Relaxed structures from a DFT study of gaseous Ir(NO); name: nitrosyliridium

They can include metastable forms and fragments. An ion may have rearranged or come apart. Learned potentials proposed many of the starting structures.

The neutral form of Ir(NO) (1 Ir, 1 N and 1 O atoms, singlet), relaxed in ωB97X-D3(BJ):
3
pbc="F F F"
Ir 0.875 1.18 0.237
N -0.099 -0.133 -0.026
O -0.777 -1.047 -0.211

The cation of Ir(NO) (1 Ir, 1 N and 1 O atoms, charge +1, doublet), relaxed in ωB97X-D3(BJ):
3
pbc="F F F"
Ir 0.88 1.213 0.27
N -0.119 -0.163 -0.035
O -0.761 -1.05 -0.235

The anion of Ir(NO) (1 Ir, 1 N and 1 O atoms, charge -1, doublet), relaxed in ωB97X-D3(BJ):
3
pbc="F F F"
Ir 0.851 0.282 -1.199
N -0.172 -0.185 0.059
O -0.679 -0.097 1.14
